Relaxed structures: Fm-3m Cu(111) on P-6m2 GaSe(0001)

7 cells of Cu(111) on 3 of GaSe(0001), with [12-3] along [1-100]; the film is strained by −2.5% and −2.5% in the plane and +1.6% along its normal. The learned potential PET-MAD placed the film on the substrate, for up to three pairs of terminations. DFT then relaxed up to 6 Å on each side of the interface, with the rest of the substrate held and the rest of the film rigid, and the same atoms of each slab alone.

The interface (Cu42Ga24Se24), relaxed in r2SCAN+rVV10:
90
Lattice="0 6.5122 0 -5.6397 -3.2561 0 0 0 56" pbc="T T F"
Se -3.761 0.003 7.182
Se -0.001 0.003 7.182
Se -1.881 3.259 7.182
Ga -1.882 -1.083 8.344
Ga -3.762 2.173 8.344
Ga -0.002 2.173 8.344
Ga -5.639 -1.085 10.784
Ga -3.759 2.171 10.784
Ga -1.879 5.427 10.784
Se -3.76 0 11.945
Se 0 0 11.945
Se -1.88 3.256 11.945
Se -3.76 -2.171 15.212
Se -1.88 1.085 15.212
Se 0 4.341 15.212
Ga -3.76 0 16.37
Ga 0 0 16.37
Ga -1.88 3.256 16.37
Ga -3.76 0 18.802
Ga 0 0 18.802
Ga -1.88 3.256 18.802
Se -3.76 -2.171 19.96
Se -1.88 1.085 19.96
Se 0 4.341 19.96
Se -3.76 0 23.227
Se 0 0 23.227
Se -1.88 3.256 23.227
Ga -1.88 -1.085 24.384
Ga -3.76 2.171 24.384
Ga 0 2.171 24.384
Ga -1.88 -1.085 26.816
Ga -3.76 2.171 26.816
Ga 0 2.171 26.816
Se -3.76 0 27.973
Se 0 0 27.973
Se -1.88 3.256 27.973
Se -3.76 -2.171 31.24
Se -1.88 1.085 31.24
Se 0 4.341 31.24
Ga -5.639 -3.252 32.388
Ga -3.757 -0.004 32.392
Ga -1.884 3.254 32.392
Ga -5.625 -3.233 34.823
Ga -3.725 -0.023 34.828
Ga -1.894 3.237 34.83
Se -5.627 1.084 35.966
Se -1.87 1.075 36.071
Se -3.75 4.335 36.081
Cu -5.601 1.231 38.437
Cu -1.57 -0.154 38.53
Cu -3.18 1.696 38.548
Cu -4.787 3.562 38.546
Cu -3.99 -0.63 38.582
Cu -0.768 2.166 38.563
Cu -2.383 4.031 38.551
Cu -3.715 -2.025 40.644
Cu -5.329 -0.154 40.602
Cu -2.902 0.299 40.618
Cu -0.487 0.77 40.611
Cu -4.525 2.155 40.583
Cu -2.109 2.63 40.612
Cu -1.291 4.954 40.579
Cu -5.047 -1.548 42.693
Cu -2.62 -1.089 42.689
Cu -4.238 0.772 42.683
Cu -1.82 1.238 42.685
Cu -3.437 3.092 42.689
Cu -1.018 3.566 42.68
Cu -0.209 5.888 42.678
Cu -3.973 -0.612 44.777
Cu -1.556 -0.146 44.777
Cu -5.584 1.249 44.777
Cu -3.167 1.714 44.777
Cu -0.75 2.179 44.777
Cu -4.778 3.575 44.777
Cu -2.361 4.04 44.777
Cu -3.696 -2.006 46.837
Cu -5.307 -0.146 46.837
Cu -2.89 0.319 46.837
Cu -0.473 0.785 46.837
Cu -4.501 2.18 46.837
Cu -2.084 2.645 46.837
Cu -1.279 4.971 46.837
Cu -5.039 -1.541 48.901
Cu -2.622 -1.076 48.901
Cu -4.233 0.784 48.901
Cu -1.816 1.249 48.901
Cu -3.428 3.11 48.901
Cu -1.011 3.575 48.901
Cu -0.205 5.901 48.901

The strained slab of Fm-3m Cu(111) alone (Cu42), relaxed in r2SCAN+rVV10:
42
Lattice="0 6.5122 0 -5.6397 -3.2561 0 0 0 24" pbc="T T F"
Cu -3.986 -0.636 6.78
Cu -1.569 -0.171 6.78
Cu -5.597 1.224 6.78
Cu -3.18 1.689 6.78
Cu -0.763 2.155 6.78
Cu -4.791 3.55 6.78
Cu -2.374 4.015 6.78
Cu -3.713 -2.033 8.859
Cu -5.325 -0.173 8.859
Cu -2.908 0.293 8.859
Cu -0.49 0.758 8.859
Cu -4.519 2.153 8.859
Cu -2.102 2.618 8.859
Cu -1.296 4.944 8.859
Cu -5.047 -1.565 10.941
Cu -2.63 -1.1 10.941
Cu -4.241 0.76 10.941
Cu -1.824 1.226 10.941
Cu -3.435 3.086 10.941
Cu -1.018 3.551 10.941
Cu -0.213 5.877 10.941
Cu -3.978 -0.623 13.03
Cu -1.561 -0.158 13.03
Cu -5.589 1.238 13.03
Cu -3.172 1.703 13.03
Cu -0.755 2.168 13.03
Cu -4.783 3.564 13.03
Cu -2.366 4.029 13.03
Cu -3.701 -2.018 15.09
Cu -5.312 -0.157 15.09
Cu -2.895 0.308 15.09
Cu -0.478 0.773 15.09
Cu -4.506 2.169 15.09
Cu -2.089 2.634 15.09
Cu -1.284 4.96 15.09
Cu -5.044 -1.552 17.154
Cu -2.627 -1.087 17.154
Cu -4.238 0.773 17.154
Cu -1.821 1.238 17.154
Cu -3.433 3.099 17.154
Cu -1.016 3.564 17.154
Cu -0.21 5.89 17.154

The interface (Cu42Ga24Se24), relaxed in r2SCAN+rVV10:
90
Lattice="0 6.5122 0 -5.6397 -3.2561 0 0 0 56" pbc="T T F"
Se -3.761 -2.167 7.181
Se -1.881 1.089 7.181
Se -0.001 4.345 7.181
Ga -3.762 0.003 8.343
Ga -0.002 0.003 8.343
Ga -1.882 3.259 8.343
Ga -3.759 0 10.784
Ga -5.639 3.256 10.784
Ga -1.879 3.256 10.784
Se -3.76 -2.171 11.944
Se -1.88 1.085 11.944
Se 0 4.341 11.944
Se -3.76 0 15.211
Se 0 0 15.211
Se -1.88 3.256 15.211
Ga -1.88 -1.085 16.369
Ga -3.76 2.171 16.369
Ga 0 2.171 16.369
Ga -1.88 -1.085 18.8
Ga -3.76 2.171 18.8
Ga 0 2.171 18.8
Se -3.76 0 19.957
Se 0 0 19.957
Se -1.88 3.256 19.957
Se -3.76 -2.171 23.224
Se -1.88 1.085 23.224
Se 0 4.341 23.224
Ga -3.76 0 24.382
Ga 0 0 24.382
Ga -1.88 3.256 24.382
Ga -3.76 0 26.814
Ga 0 0 26.814
Ga -1.88 3.256 26.814
Se -3.76 -2.171 27.972
Se -1.88 1.085 27.972
Se 0 4.341 27.972
Se -3.76 0 31.239
Se 0 0 31.239
Se -1.88 3.256 31.239
Ga -5.636 -1.087 32.394
Ga -1.88 -1.083 32.392
Ga -3.763 2.168 32.39
Ga -5.603 -1.111 34.838
Ga -1.872 -1.076 34.836
Ga -3.764 2.145 34.828
Se -1.876 3.242 35.982
Se -3.751 -0.012 36.078
Se -5.621 3.246 36.066
Cu -2.976 -0.982 38.537
Cu -2.156 3.206 38.462
Cu -4.587 3.667 38.526
Cu -5.385 -0.511 38.591
Cu -1.355 0.878 38.584
Cu -3.77 1.335 38.562
Cu -0.546 5.068 38.581
Cu -4.312 -1.448 40.618
Cu -0.279 -0.045 40.646
Cu -2.697 0.41 40.631
Cu -5.112 0.887 40.638
Cu -1.096 2.285 40.618
Cu -3.5 2.746 40.587
Cu -1.898 4.6 40.604
Cu -1.626 -0.51 42.704
Cu -4.042 -0.043 42.7
Cu -0.016 1.359 42.701
Cu -2.432 1.821 42.696
Cu -4.841 2.287 42.702
Cu -0.821 3.683 42.701
Cu -3.237 4.143 42.694
Cu -2.959 -0.97 44.791
Cu -5.376 -0.504 44.791
Cu -1.347 0.891 44.791
Cu -3.764 1.356 44.791
Cu -2.153 3.217 44.791
Cu -4.57 3.682 44.791
Cu -0.542 5.078 44.791
Cu -4.306 -1.442 46.851
Cu -0.278 -0.046 46.851
Cu -2.695 0.419 46.851
Cu -5.112 0.884 46.851
Cu -1.084 2.28 46.851
Cu -3.501 2.745 46.851
Cu -1.889 4.606 46.851
Cu -1.62 -0.511 48.915
Cu -4.037 -0.046 48.915
Cu -0.009 1.35 48.915
Cu -2.426 1.815 48.915
Cu -4.843 2.28 48.915
Cu -0.815 3.675 48.915
Cu -3.232 4.141 48.915
